Relaxed structures: F-43m ZnTe(111)B on Fm-3m Li2O(111)

4 cells of ZnTe(111)B on 7 of Li2O(111), with [1-10] along [2-31]; the film is strained by −0.8% and −0.8% in the plane and +0.5% along its normal. The learned potential PET-MAD placed the film on the substrate, for up to three pairs of terminations. DFT then relaxed up to 6 Å on each side of the interface, with the rest of the substrate held and the rest of the film rigid, and the same atoms of each slab alone.

The interface (98 Li, 49 O, 28 Te and 28 Zn atoms), relaxed in r2SCAN+rVV10:
203
Lattice="-1.6139 8.3859 0 -6.4555 -5.5906 0 0 0 56" pbc="T T F"
Li -6.454 -3.729 7.41
Li -4.84 -0.934 7.41
Li -1.612 -0.934 7.41
Li -6.454 1.861 7.41
Li -3.226 1.861 7.41
Li -4.84 4.656 7.41
Li -1.612 4.656 7.41
O -4.839 -2.797 8.037
O -6.453 -0.001 8.037
O -3.225 -0.001 8.037
O -8.067 2.794 8.037
O -4.839 2.794 8.037
O -1.611 2.794 8.037
O -3.225 5.589 8.037
Li -6.451 -1.863 8.696
Li -3.223 -1.863 8.696
Li -4.837 0.932 8.696
Li -1.61 0.932 8.696
Li -6.451 3.727 8.696
Li -3.223 3.727 8.696
Li -1.61 6.522 8.696
Li -4.841 -2.798 10.008
Li -6.455 -0.002 10.008
Li -3.227 -0.002 10.008
Li -4.841 2.793 10.008
Li -1.613 2.793 10.008
Li -3.227 5.588 10.008
Li -1.613 8.383 10.008
O -6.451 -1.864 10.665
O -3.223 -1.864 10.665
O -4.837 0.931 10.665
O -1.609 0.931 10.665
O -6.451 3.726 10.665
O -3.223 3.726 10.665
O -1.609 6.522 10.665
Li -6.454 -3.729 11.312
Li -4.84 -0.934 11.312
Li -1.613 -0.934 11.312
Li -6.454 1.862 11.312
Li -3.227 1.862 11.312
Li -4.84 4.657 11.312
Li -1.613 4.657 11.312
Li -6.455 -1.863 12.617
Li -3.228 -1.863 12.617
Li -4.842 0.932 12.617
Li -1.614 0.932 12.617
Li -6.455 3.727 12.617
Li -3.228 3.727 12.617
Li -1.614 6.522 12.617
O -6.455 -3.727 13.276
O -4.842 -0.932 13.276
O -1.614 -0.932 13.276
O -6.455 1.863 13.276
O -3.228 1.863 13.276
O -4.842 4.659 13.276
O -1.614 4.659 13.276
Li -4.842 -2.795 13.935
Li -6.455 0 13.935
Li -3.228 0 13.935
Li 0 0 13.935
Li -4.842 2.795 13.935
Li -1.614 2.795 13.935
Li -3.228 5.591 13.935
Li -6.455 -3.727 15.252
Li -4.842 -0.932 15.252
Li -1.614 -0.932 15.252
Li -6.455 1.863 15.252
Li -3.228 1.863 15.252
Li -4.842 4.659 15.252
Li -1.614 4.659 15.252
O -4.842 -2.795 15.911
O -6.455 0 15.911
O -3.228 0 15.911
O 0 0 15.911
O -4.842 2.795 15.911
O -1.614 2.795 15.911
O -3.228 5.591 15.911
Li -6.455 -1.863 16.57
Li -3.228 -1.863 16.57
Li -4.842 0.932 16.57
Li -1.614 0.932 16.57
Li -6.455 3.727 16.57
Li -3.228 3.727 16.57
Li -1.614 6.522 16.57
Li -4.842 -2.795 17.888
Li -6.455 0 17.888
Li -3.228 0 17.888
Li 0 0 17.888
Li -4.842 2.795 17.888
Li -1.614 2.795 17.888
Li -3.228 5.591 17.888
O -6.455 -1.863 18.547
O -3.228 -1.863 18.547
O -4.842 0.932 18.547
O -1.614 0.932 18.547
O -6.455 3.727 18.547
O -3.228 3.727 18.547
O -1.614 6.522 18.547
Li -6.455 -3.727 19.206
Li -4.842 -0.932 19.206
Li -1.614 -0.932 19.206
Li -6.455 1.863 19.206
Li -3.228 1.863 19.206
Li -4.842 4.659 19.206
Li -1.614 4.659 19.206
Li -3.228 -1.864 20.514
Li -6.448 -1.85 20.512
Li -4.846 0.932 20.523
Li -1.606 0.918 20.512
Li -6.454 3.723 20.523
Li -3.244 3.727 20.512
Li -1.612 6.526 20.523
O -4.84 -0.923 21.149
O -1.607 -0.938 21.149
O -4.851 4.656 21.149
O -6.479 -3.714 21.199
O -6.456 1.864 21.168
O -3.205 1.878 21.199
O -1.613 4.632 21.199
Li -6.454 -5.584 21.843
Li -4.866 -2.785 21.82
Li -6.463 -0.001 21.843
Li -3.207 0.016 21.82
Li -4.837 2.79 21.843
Li -1.614 2.795 21.765
Li -3.224 5.564 21.82
Li -1.608 -0.99 23.09
Li -4.796 -0.898 23.091
Li -4.895 4.682 23.091
Li -6.427 -3.748 23.237
Li -3.261 1.849 23.237
Li -6.456 1.864 23.157
Li -1.61 4.695 23.237
O -4.827 -2.789 23.761
O -6.44 -0.005 23.789
O -3.231 -0.016 23.761
O -0.013 -0.011 23.79
O -4.846 2.812 23.789
O -3.241 5.601 23.76
O -1.614 2.795 24.152
Li -3.228 -1.863 24.472
Li -6.196 -1.741 24.528
Li -1.638 0.643 24.526
Li -4.881 0.932 24.542
Li -6.437 3.694 24.543
Li -3.464 3.891 24.527
Li -1.595 6.555 24.543
Zn -1.617 2.789 26.026
Te -6.453 1.858 27.19
Te -5.693 -2.321 27.396
Te -2.387 0.499 27.402
Te -3.213 4.614 27.395
Zn -4.905 0.088 28.281
Zn -5.701 4.082 28.279
Zn -2.304 6.989 28.279
Zn -1.612 2.796 28.594
Te -4.836 0.007 30.932
Te -5.648 4.196 30.929
Te -2.414 6.989 30.93
Te -1.61 2.799 31.116
Zn -6.452 -4.657 31.867
Zn -3.224 -1.862 31.867
Zn -7.259 -0.464 31.867
Zn -4.031 2.331 31.867
Te -6.452 -4.656 34.501
Te -3.225 -1.861 34.501
Te -7.259 -0.463 34.501
Te -4.032 2.332 34.501
Zn -5.645 -2.327 35.398
Zn -2.417 0.468 35.398
Zn -6.452 1.865 35.398
Zn -3.224 4.661 35.398
Te -5.646 -2.327 38.032
Te -2.418 0.468 38.032
Te -6.452 1.866 38.032
Te -3.225 4.661 38.032
Zn -4.838 0.002 38.928
Zn -1.61 2.797 38.928
Zn -5.645 4.195 38.928
Zn -2.417 6.99 38.928
Te -4.839 0.003 41.562
Te -1.611 2.798 41.562
Te -5.646 4.195 41.562
Te -2.418 6.991 41.562
Zn -6.452 -4.657 42.459
Zn -3.224 -1.862 42.459
Zn -7.259 -0.464 42.459
Zn -4.031 2.331 42.459
Te -6.459 -4.651 45.077
Te -3.227 -1.861 45.112
Te -7.264 -0.47 45.078
Te -4.027 2.334 45.079
Zn -6.453 1.866 45.936
Zn -5.659 -2.329 46.026
Zn -2.414 0.479 46.023
Zn -3.218 4.653 46.027
Te -6.46 1.864 48.609
Te -5.908 -2.378 48.669
Zn -4.727 -0.142 48.702
Te -2.345 0.707 48.664
Zn -5.596 4.37 48.7
Te -3.066 4.469 48.671
Zn -2.606 6.956 48.7

The strained slab of F-43m ZnTe(111)B alone (28 Te and 28 Zn atoms), relaxed in r2SCAN+rVV10:
56
Lattice="-1.6139 8.3859 0 -6.4555 -5.5906 0 0 0 35.84" pbc="T T F"
Te -6.458 1.855 7.123
Te -5.711 -2.352 7.283
Te -2.394 0.542 7.288
Te -3.193 4.601 7.283
Zn -3.226 -1.859 7.873
Zn -4.967 0.134 8.309
Zn -5.714 4.006 8.306
Zn -2.24 7.014 8.307
Zn -1.613 2.796 8.511
Te -4.844 0 10.962
Te -5.649 4.178 10.96
Te -2.411 6.983 10.961
Te -1.611 2.79 11.072
Zn -6.453 -4.667 11.885
Zn -3.225 -1.872 11.885
Zn -7.26 -0.474 11.885
Zn -4.032 2.321 11.885
Te -6.454 -4.667 14.519
Te -3.226 -1.872 14.519
Te -7.261 -0.474 14.519
Te -4.033 2.321 14.519
Zn -5.646 -2.338 15.416
Zn -2.419 0.457 15.416
Zn -6.453 1.855 15.416
Zn -3.225 4.65 15.416
Te -5.647 -2.337 18.05
Te -2.419 0.458 18.05
Te -6.454 1.856 18.05
Te -3.226 4.651 18.05
Zn -4.839 -0.009 18.946
Zn -1.612 2.787 18.946
Zn -5.646 4.184 18.946
Zn -2.419 6.98 18.946
Te -4.84 -0.008 21.581
Te -1.612 2.787 21.581
Te -5.647 4.185 21.581
Te -2.419 6.98 21.581
Zn -6.453 -4.667 22.477
Zn -3.225 -1.872 22.477
Zn -7.26 -0.474 22.477
Zn -4.032 2.321 22.477
Te -6.46 -4.661 25.095
Te -3.229 -1.872 25.13
Te -7.265 -0.48 25.096
Te -4.028 2.323 25.097
Zn -5.66 -2.34 26.044
Zn -2.416 0.468 26.041
Zn -6.455 1.856 25.954
Zn -3.219 4.643 26.045
Te -6.461 1.854 28.628
Te -5.91 -2.389 28.688
Zn -4.728 -0.153 28.72
Te -2.346 0.697 28.682
Zn -5.597 4.359 28.718
Te -3.068 4.458 28.689
Zn -2.607 6.946 28.718

The interface (98 Li, 49 O, 28 Te and 28 Zn atoms), relaxed in r2SCAN+rVV10:
203
Lattice="-1.6139 8.3859 0 -6.4555 -5.5906 0 0 0 60.48" pbc="T T F"
Li -6.454 -3.729 7.704
Li -4.84 -0.934 7.704
Li -1.612 -0.934 7.704
Li -6.454 1.861 7.704
Li -3.226 1.861 7.704
Li -4.84 4.656 7.704
Li -1.612 4.656 7.704
O -4.839 -2.797 8.331
O -6.453 -0.001 8.331
O -3.225 -0.001 8.331
O -8.067 2.794 8.331
O -4.839 2.794 8.331
O -1.611 2.794 8.331
O -3.225 5.589 8.331
Li -6.451 -1.863 8.99
Li -3.223 -1.863 8.99
Li -4.837 0.932 8.99
Li -1.61 0.932 8.99
Li -6.451 3.727 8.99
Li -3.223 3.727 8.99
Li -1.61 6.522 8.99
Li -4.841 -2.798 10.301
Li -6.455 -0.002 10.301
Li -3.227 -0.002 10.301
Li -4.841 2.793 10.301
Li -1.613 2.793 10.301
Li -3.227 5.588 10.301
Li -1.613 8.383 10.301
O -6.451 -1.864 10.959
O -3.223 -1.864 10.959
O -4.837 0.931 10.959
O -1.609 0.931 10.959
O -6.451 3.726 10.959
O -3.223 3.726 10.959
O -1.609 6.522 10.959
Li -6.454 -3.729 11.605
Li -4.84 -0.934 11.605
Li -1.613 -0.934 11.605
Li -6.454 1.862 11.605
Li -3.227 1.862 11.605
Li -4.84 4.657 11.605
Li -1.613 4.657 11.605
Li -6.455 -1.863 12.91
Li -3.228 -1.863 12.91
Li -4.842 0.932 12.91
Li -1.614 0.932 12.91
Li -6.455 3.727 12.91
Li -3.228 3.727 12.91
Li -1.614 6.522 12.91
O -6.455 -3.727 13.569
O -4.842 -0.932 13.569
O -1.614 -0.932 13.569
O -6.455 1.863 13.569
O -3.228 1.863 13.569
O -4.842 4.659 13.569
O -1.614 4.659 13.569
Li -4.842 -2.795 14.228
Li -6.455 0 14.228
Li -3.228 0 14.228
Li 0 0 14.228
Li -4.842 2.795 14.228
Li -1.614 2.795 14.228
Li -3.228 5.591 14.228
Li -6.455 -3.727 15.546
Li -4.842 -0.932 15.546
Li -1.614 -0.932 15.546
Li -6.455 1.863 15.546
Li -3.228 1.863 15.546
Li -4.842 4.659 15.546
Li -1.614 4.659 15.546
O -4.842 -2.795 16.205
O -6.455 0 16.205
O -3.228 0 16.205
O 0 0 16.205
O -4.842 2.795 16.205
O -1.614 2.795 16.205
O -3.228 5.591 16.205
Li -6.455 -1.863 16.864
Li -3.228 -1.863 16.864
Li -4.842 0.932 16.864
Li -1.614 0.932 16.864
Li -6.455 3.727 16.864
Li -3.228 3.727 16.864
Li -1.614 6.522 16.864
Li -4.842 -2.795 18.181
Li -6.455 0 18.181
Li -3.228 0 18.181
Li 0 0 18.181
Li -4.842 2.795 18.181
Li -1.614 2.795 18.181
Li -3.228 5.591 18.181
O -6.455 -1.863 18.84
O -3.228 -1.863 18.84
O -4.842 0.932 18.84
O -1.614 0.932 18.84
O -6.455 3.727 18.84
O -3.228 3.727 18.84
O -1.614 6.522 18.84
Li -6.455 -3.727 19.499
Li -4.842 -0.932 19.499
Li -1.614 -0.932 19.499
Li -6.455 1.863 19.499
Li -3.228 1.863 19.499
Li -4.842 4.659 19.499
Li -1.614 4.659 19.499
Li -6.455 -1.863 20.812
Li -3.229 -1.862 20.812
Li -4.843 0.933 20.811
Li -1.614 0.932 20.812
Li -6.455 3.73 20.812
Li -3.227 3.729 20.811
Li -1.614 6.523 20.81
O -6.453 -3.726 21.472
O -4.845 -0.932 21.471
O -1.613 -0.928 21.466
O -6.456 1.864 21.468
O -3.228 1.865 21.463
O -4.843 4.664 21.469
O -1.615 4.661 21.466
Li -4.842 -2.793 22.13
Li -6.458 0.001 22.123
Li -3.233 0.002 22.122
Li -8.066 2.796 22.123
Li -4.84 2.8 22.12
Li -1.613 2.795 22.122
Li -3.229 5.597 22.121
Li -1.618 -0.922 23.44
Li -6.448 1.867 23.442
Li -3.229 1.868 23.437
Li -4.837 4.661 23.446
Li -1.618 4.658 23.439
Li -6.457 -3.726 23.451
Li -4.847 -0.924 23.451
O -4.843 -2.792 24.129
O -6.462 0 24.107
O -3.236 0.004 24.092
O -8.063 2.795 24.107
O -4.837 2.805 24.089
O -1.613 2.796 24.093
O -3.23 5.604 24.096
Li -6.469 -1.86 24.741
Li -3.226 -1.852 24.73
Li -4.838 0.942 24.739
Li -1.624 0.94 24.733
Li -6.449 3.724 24.739
Li -3.225 3.727 24.736
Li -1.616 6.525 24.717
Te -1.624 0.232 27.589
Te -5.766 1.683 27.554
Te -2.419 4.538 27.561
Zn -3.904 0.386 28.744
Zn -4.497 3.581 28.721
Zn -1.655 6.808 28.681
Zn -1.41 2.505 28.753
Te -4.09 -0.183 31.293
Te -0.831 2.628 31.3
Te -4.895 4.04 31.275
Te -1.66 6.819 31.302
Zn -5.694 -4.854 32.18
Zn -2.446 -2.03 32.179
Zn -6.519 -0.618 32.183
Zn -3.275 2.162 32.186
Te -5.692 -4.822 34.819
Te -2.464 -2.027 34.819
Te -6.498 -0.629 34.819
Te -3.271 2.166 34.819
Zn -4.884 -2.493 35.715
Zn -1.656 0.302 35.715
Zn -5.691 1.7 35.715
Zn -2.463 4.495 35.715
Te -4.885 -2.493 38.349
Te -1.657 0.303 38.349
Te -5.692 1.7 38.349
Te -2.464 4.495 38.349
Zn -4.077 -0.164 39.245
Zn -0.85 2.631 39.245
Zn -4.884 4.029 39.245
Zn -1.656 6.824 39.245
Te -4.078 -0.163 41.88
Te -0.85 2.632 41.88
Te -4.885 4.03 41.88
Te -1.657 6.825 41.88
Zn -5.691 -4.823 42.776
Zn -2.463 -2.027 42.776
Zn -6.498 -0.63 42.776
Zn -3.27 2.165 42.776
Te -5.692 -4.822 45.41
Te -2.464 -2.027 45.41
Te -6.498 -0.629 45.41
Te -3.271 2.166 45.41
Zn -4.893 -2.495 46.285
Zn -1.652 0.311 46.271
Zn -5.689 1.7 46.251
Zn -2.457 4.49 46.26
Te -2.358 4.368 48.927
Te -5.053 -2.531 48.987
Te -1.593 0.459 48.956
Te -5.685 1.696 48.979
Zn -4 -0.247 49.226
Zn -4.845 4.122 49.228
Zn -1.752 6.797 49.207
Zn -0.867 2.64 50.474
Te -1.172 2.768 52.85

The strained slab of F-43m ZnTe(111)B alone (28 Te and 28 Zn atoms), relaxed in r2SCAN+rVV10:
56
Lattice="-1.6139 8.3859 0 -6.4555 -5.5906 0 0 0 38.4" pbc="T T F"
Te -1.629 0.257 6.558
Te -5.768 1.69 6.557
Te -2.451 4.572 6.557
Zn -3.903 0.384 7.729
Zn -1.425 2.531 7.721
Zn -4.519 3.6 7.72
Zn -1.668 6.834 7.677
Te -4.094 -0.178 10.282
Te -0.843 2.638 10.277
Te -4.905 4.044 10.277
Te -1.667 6.828 10.3
Zn -5.709 -4.842 11.177
Zn -2.452 -2.024 11.177
Zn -6.526 -0.612 11.177
Zn -3.281 2.166 11.183
Te -5.699 -4.827 13.814
Te -2.471 -2.032 13.814
Te -6.505 -0.634 13.814
Te -3.278 2.161 13.814
Zn -4.891 -2.498 14.71
Zn -1.663 0.297 14.71
Zn -5.698 1.695 14.71
Zn -2.47 4.49 14.71
Te -4.892 -2.498 17.344
Te -1.664 0.298 17.344
Te -5.699 1.695 17.344
Te -2.471 4.491 17.344
Zn -4.084 -0.169 18.241
Zn -0.856 2.627 18.241
Zn -4.891 4.024 18.241
Zn -1.663 6.82 18.241
Te -4.085 -0.168 20.875
Te -0.857 2.627 20.875
Te -4.892 4.025 20.875
Te -1.664 6.82 20.875
Zn -5.698 -4.828 21.771
Zn -2.47 -2.032 21.771
Zn -6.505 -0.635 21.771
Zn -3.277 2.161 21.771
Te -5.699 -4.827 24.405
Te -2.471 -2.032 24.405
Te -6.505 -0.634 24.405
Te -3.278 2.161 24.405
Zn -5.696 1.695 25.246
Zn -4.9 -2.5 25.281
Zn -1.659 0.306 25.266
Zn -2.464 4.485 25.256
Te -2.365 4.363 27.922
Te -5.06 -2.536 27.982
Te -1.6 0.454 27.952
Te -5.692 1.691 27.974
Zn -4.007 -0.252 28.221
Zn -4.852 4.117 28.224
Zn -1.759 6.792 28.203
Zn -0.874 2.636 29.47
Te -1.179 2.763 31.846
